Relaxed structures from a DFT study of gaseous SiF3(dmp); name: (3-dimethylaminopropyl)trifluorosilane

They can include metastable forms and fragments. An ion may have rearranged or come apart. Learned potentials proposed many of the starting structures.

The neutral form of SiF3(dmp) (5 C, 3 F, 12 H, 1 N and 1 Si atoms, singlet), relaxed in ωB97X-D3(BJ):
22
pbc="F F F"
Si 0.954 1.474 -0.273
F 1.39 3.021 -0.513
F 1.602 0.853 -1.608
F 1.847 1.248 1.048
C -0.897 1.742 -0.309
C -1.759 0.472 -0.314
C -0.884 -0.734 -0.651
N 0.362 -0.639 0.127
C 0.102 -0.819 1.565
C 1.353 -1.628 -0.317
H -1.048 2.329 -1.231
H -1.164 2.429 0.51
H -2.579 0.538 -1.046
H -2.241 0.321 0.664
H -1.398 -1.694 -0.459
H -0.601 -0.707 -1.715
H -0.489 0.018 1.958
H -0.443 -1.763 1.748
H 1.056 -0.838 2.104
H 1.509 -1.534 -1.398
H 2.308 -1.434 0.192
H 1.019 -2.654 -0.082

The cation of SiF3(dmp) (5 C, 3 F, 12 H, 1 N and 1 Si atoms, charge +1, doublet), relaxed in ωB97X-D3(BJ):
22
pbc="F F F"
Si 0.805 2.186 -0.047
F 1.353 3.575 -0.526
F 1.899 1.07 -0.361
F 0.653 2.178 1.531
C -0.798 1.74 -0.836
C -1.56 0.549 -0.229
C -0.988 -0.844 -0.54
N 0.218 -1.205 0.192
C 0.244 -1.145 1.636
C 1.348 -1.782 -0.498
H -0.638 1.597 -1.918
H -1.436 2.636 -0.751
H -2.581 0.533 -0.641
H -1.683 0.676 0.858
H -1.739 -1.606 -0.255
H -0.778 -0.96 -1.612
H 0.83 -0.259 1.942
H -0.772 -1.063 2.038
H 0.751 -2.041 2.025
H 1.452 -1.333 -1.494
H 2.262 -1.634 0.092
H 1.158 -2.867 -0.608

The neutral form of SiF2(dmp) (5 C, 2 F, 12 H, 1 N and 1 Si atoms, doublet), relaxed in ωB97X-D3(BJ):
21
pbc="F F F"
Si -0.338 -0.154 1.824
F -1.007 -0.272 3.313
F 0.778 -1.338 1.934
C -1.729 -0.817 0.726
C -1.471 -0.641 -0.776
C 0.032 -0.594 -1.053
N 0.675 0.368 -0.143
C 2.13 0.204 -0.101
C 0.325 1.755 -0.46
H -1.792 -1.887 0.992
H -2.686 -0.369 1.034
H -1.914 -1.457 -1.368
H -1.944 0.285 -1.141
H 0.476 -1.579 -0.841
H 0.251 -0.342 -2.108
H 2.59 0.469 -1.07
H 2.375 -0.836 0.149
H 2.546 0.854 0.683
H -0.758 1.907 -0.366
H 0.64 2.021 -1.486
H 0.821 2.423 0.258

The cation of SiF2(dmp) (5 C, 2 F, 12 H, 1 N and 1 Si atoms, charge +1, singlet), relaxed in ωB97X-D3(BJ):
21
pbc="F F F"
Si -0.401 -0.44 1.432
F -0.158 0.663 2.527
F -1.833 -1.057 1.612
C 1.038 -1.512 1.058
C 1.517 -1.022 -0.334
C 1.017 0.407 -0.579
N -0.437 0.494 -0.166
C -1.314 -0.224 -1.148
C -0.887 1.913 -0.034
H 0.793 -2.583 1.069
H 1.807 -1.348 1.83
H 1.152 -1.693 -1.124
H 2.613 -1.028 -0.406
H 1.107 0.732 -1.625
H 1.561 1.123 0.056
H -1.043 -1.287 -1.19
H -1.179 0.23 -2.139
H -2.359 -0.132 -0.829
H -0.242 2.437 0.681
H -1.924 1.929 0.326
H -0.829 2.398 -1.019

The anion of SiF2(dmp) (5 C, 2 F, 12 H, 1 N and 1 Si atoms, charge -1, singlet), relaxed in ωB97X-D3(BJ):
21
pbc="F F F"
Si -3.459 -0.813 0.539
F -3.917 -0.68 -1.084
F -3.229 0.844 0.829
C -1.58 -1.199 0.231
C -0.927 -0.338 -0.852
C 0.603 -0.328 -0.862
N 1.217 0.089 0.399
C 2.659 0.053 0.309
C 0.747 1.383 0.856
H -1.074 -1.044 1.202
H -1.459 -2.275 -0.002
H -1.261 -0.682 -1.846
H -1.3 0.697 -0.776
H 0.976 -1.346 -1.08
H 0.962 0.331 -1.693
H 3.067 0.776 -0.439
H 2.994 -0.956 0.016
H 3.109 0.291 1.287
H -0.336 1.359 1.042
H 0.956 2.198 0.122
H 1.251 1.641 1.802
